Relaxed structures: Fm-3m Ca(100) on P4/nmm ThOS(001)

1 cell of Ca(100) on 1 of ThOS(001), with [01-1] along [100]; the film is strained by +1.0% and +1.0% in the plane and −1.5% along its normal. The learned potential PET-MAD placed the film on the substrate, for up to three pairs of terminations. DFT then relaxed up to 6 Å on each side of the interface, with the rest of the substrate held and the rest of the film rigid, and the same atoms of each slab alone.

The interface (Ca5O8S8Th8), relaxed in r2SCAN+rVV10:
29
Lattice="3.9669 0 0 0 3.9669 0 0 0 51.84" pbc="T T F"
S 1.977 0.003 6.738
Th 3.966 1.981 7.867
O 0.002 0 9.197
O 1.986 1.984 9.198
Th 1.984 0.002 10.539
S 0 1.983 11.625
S 1.983 0 13.502
Th 0 1.983 14.589
O 0 0 15.94
O 1.983 1.983 15.94
Th 1.983 0 17.291
S 0 1.983 18.378
S 1.983 0 20.255
Th 0 1.983 21.342
O 0 0 22.693
O 1.983 1.983 22.693
Th 1.983 0 24.044
S 0 1.983 25.131
S 1.983 0 27.008
Th 0 1.983 27.981
O 0 0 29.448
O 1.984 1.982 29.465
Th 1.984 3.966 30.679
S 0 1.982 32.065
Ca 1.982 1.981 34.225
Ca 3.966 3.963 37.056
Ca 1.982 1.98 39.833
Ca 3.963 3.959 42.549
Ca 1.982 1.97 45.19

The strained slab of Fm-3m Ca(100) alone (Ca5), relaxed in r2SCAN+rVV10:
5
Lattice="3.9669 0 0 0 3.9669 0 0 0 24" pbc="T T F"
Ca 1.982 1.974 6.648
Ca 3.964 3.961 9.29
Ca 1.984 1.982 11.995
Ca 3.965 3.961 14.711
Ca 1.984 1.972 17.352
